Relaxed surfaces of NbSc2C3 (Immm)

Miller indices refer to the conventional cell with roughly a = 3.2 Å, b = 9.8 Å, c = 4.5 Å. A slab's termination, or an adsorbate's site, needn't be the most stable one. Unless it was free, the lattice is the bulk crystal's, which may come from another functional.

A (001) slab (15 C, 5 Nb and 10 Sc atoms), relaxed in r2SCAN:
30
Lattice="3.2349 0 0 0 9.7787 0 0 0 24.0178" pbc="T T F"
Sc 1.617 1.636 7.424
C 0 3.387 7.425
C 0 6.392 7.425
Sc 1.617 8.143 7.424
C 0 0 7.518
Nb 1.617 4.889 7.626
Nb 0 0 9.681
C 1.617 1.529 9.707
Sc 0 3.23 9.743
C 1.617 4.889 9.695
Sc 0 6.549 9.743
C 1.617 8.25 9.707
C 0 0 12.009
Sc 1.617 1.623 12.009
C 0 3.368 12.009
Nb 1.617 4.889 12.009
C 0 6.41 12.009
Sc 1.617 8.156 12.009
Nb 0 0 14.337
C 1.617 1.529 14.311
Sc 0 3.23 14.275
C 1.617 4.889 14.323
Sc 0 6.549 14.275
C 1.617 8.25 14.311
Nb 1.617 4.889 16.392
C 0 0 16.499
Sc 1.617 1.636 16.594
C 0 3.387 16.593
C 0 6.392 16.593
Sc 1.617 8.143 16.594

A (130) slab (15 C, 5 Nb and 10 Sc atoms), relaxed in r2SCAN:
30
Lattice="4.5589 0 0 -2.2795 6.8885 0 0 0 24.2334" pbc="T T F"
Sc 2.279 0.011 7.524
C 2.279 2.296 7.479
C 0 4.443 7.482
Sc 2.279 4.567 7.494
C 0 0.099 7.59
Nb 0 2.291 7.681
C 0 2.251 9.715
C 2.279 0 9.813
Sc 2.279 2.295 9.849
Sc 0 4.608 9.819
Nb 2.279 6.855 9.828
C 2.279 4.684 9.886
C 2.279 6.833 12.034
Sc 2.279 0.017 12.116
Sc 0 2.314 12.118
C 0 4.61 12.117
Nb 2.279 4.61 12.117
C 2.279 2.387 12.199
C 2.279 4.535 14.347
Sc 0 0.036 14.385
C 0 2.331 14.42
Nb 2.279 2.365 14.406
Sc 0 4.612 14.414
C 2.279 0.08 14.519
Nb 2.279 0.04 16.552
C 2.279 2.232 16.643
Sc 0 2.32 16.709
Sc 2.279 4.653 16.74
C 0 0.035 16.755
C 0 4.777 16.751

A (141) slab (36 C, 12 Nb and 24 Sc atoms), relaxed in r2SCAN:
72
Lattice="5.59 0 0 1.8982 14.3871 0 0 0 25.6591" pbc="T T F"
C 3.155 10.821 7.264
Sc 1.879 12.681 7.666
Sc 1.132 5.14 7.824
C 2.942 14.384 8.147
C 1.976 7.079 8.18
C 3.816 11.252 8.257
C 2.737 3.921 8.507
Nb 2.873 8.849 8.482
Nb 2.024 1.862 8.582
Sc 3.732 6.045 9.044
Sc 4.685 13.38 9.069
C 4.585 8.211 9.22
C 3.678 1.047 9.281
Sc 4.626 3.093 9.62
Sc 5.602 10.244 9.593
C 6.59 12.389 9.635
C 5.63 5.192 9.762
Nb 0.032 0.04 10.17
Nb 0.962 7.151 10.18
C 1.888 9.219 10.237
C 0.944 2.02 10.325
Sc 2.781 11.378 10.728
Sc 1.86 4.159 10.756
C 3.748 13.424 11.031
C 2.8 6.227 11.076
Sc 2.804 1.105 11.403
Sc 3.746 8.293 11.356
C 3.726 3.27 11.743
C 4.672 10.456 11.651
Nb 4.653 5.275 12.01
Nb 5.594 12.451 11.983
C 4.67 0.059 12.116
C 5.618 7.249 12.131
Sc 5.607 2.233 12.549
Sc 6.545 9.415 12.521
C 1.88 11.482 12.784
C 0.941 4.293 12.875
Sc 1.866 6.36 13.138
Sc 2.805 13.542 13.11
C 1.843 1.329 13.543
C 2.793 8.526 13.528
Nb 3.758 10.5 13.649
Nb 2.818 3.324 13.676
C 4.685 12.505 13.916
C 3.74 5.319 14.008
Sc 3.709 0.283 14.256
Sc 4.666 7.482 14.303
C 4.664 2.352 14.628
C 5.611 9.548 14.583
Sc 5.63 4.398 14.931
Sc 6.552 11.616 14.903
C 1.877 13.755 15.335
C 0.933 6.557 15.422
Nb 0.891 1.348 15.489
Nb 1.859 8.624 15.479
C 2.781 10.583 15.897
C 1.822 3.386 16.024
Sc 3.785 12.682 16.039
Sc 2.809 5.531 16.066
C 2.835 0.341 16.379
C 3.826 7.564 16.439
Sc 3.727 2.395 16.59
Sc 4.68 9.73 16.615
Nb 6.387 13.913 17.077
Nb 5.538 6.926 17.177
C 5.675 11.854 17.152
C 4.595 4.524 17.403
C 5.469 1.391 17.512
C 6.435 8.697 17.479
Sc 1.689 10.635 17.835
Sc 0.942 3.094 17.993
C 5.256 4.954 18.395

A (121) slab (30 C, 10 Nb and 20 Sc atoms), relaxed in r2SCAN:
60
Lattice="5.6319 0 0 1.8322 11.0289 0 0 0 26.509" pbc="T T F"
C 4.483 1.149 7.608
Sc 4.402 3.519 7.721
Sc 5.4 8.557 7.88
C 2.575 4.337 8.216
C 3.623 9.701 8.266
C 3.631 1.437 8.503
Nb 2.034 10.794 8.71
Nb 0.912 5.445 8.903
C 4.86 6.788 8.9
Sc 1.845 2.595 9.434
Sc 2.863 7.999 9.461
C 6.587 9.326 9.596
C 5.588 3.817 9.677
Sc 4.688 10.533 10.14
Sc 3.733 5.084 10.187
C 0.87 0.773 10.353
C 1.782 6.284 10.509
Nb 4.698 2.101 11.062
Nb 5.58 7.532 11.054
C 2.924 3.284 11.346
C 3.837 8.802 11.359
Sc 1.876 10.085 11.722
Sc 0.954 4.585 11.784
C 3.808 0.351 12.014
C 4.711 5.87 12.096
Sc 1.925 1.568 12.45
Sc 2.81 7.117 12.499
C 5.551 2.834 12.76
C 6.477 8.365 12.815
Nb 3.774 4.104 13.254
Nb 4.69 9.619 13.254
C 1.996 5.375 13.749
C 2.903 10.872 13.694
Sc 4.738 1.091 14.01
Sc 5.622 6.64 14.059
C 2.837 2.338 14.413
C 3.739 7.857 14.495
Sc 0.961 3.624 14.725
Sc 1.871 9.152 14.787
C 5.542 10.435 15.15
C 4.624 4.924 15.163
Nb 2.849 6.108 15.447
Nb 1.968 0.677 15.455
C 5.765 1.925 16
C 6.677 7.435 16.156
Sc 3.814 3.124 16.322
Sc 4.692 8.704 16.369
C 1.959 4.391 16.832
C 2.793 9.911 16.913
Sc 4.684 0.209 17.048
Sc 5.703 5.613 17.075
C 2.687 1.42 17.609
Nb 1.004 2.763 17.606
Nb 1.714 8.443 17.799
C 3.917 6.771 18.006
C 5.757 9.536 18.243
C 4.972 3.871 18.293
Sc 3.98 10.68 18.629
Sc 3.145 4.69 18.788
C 3.064 7.059 18.901
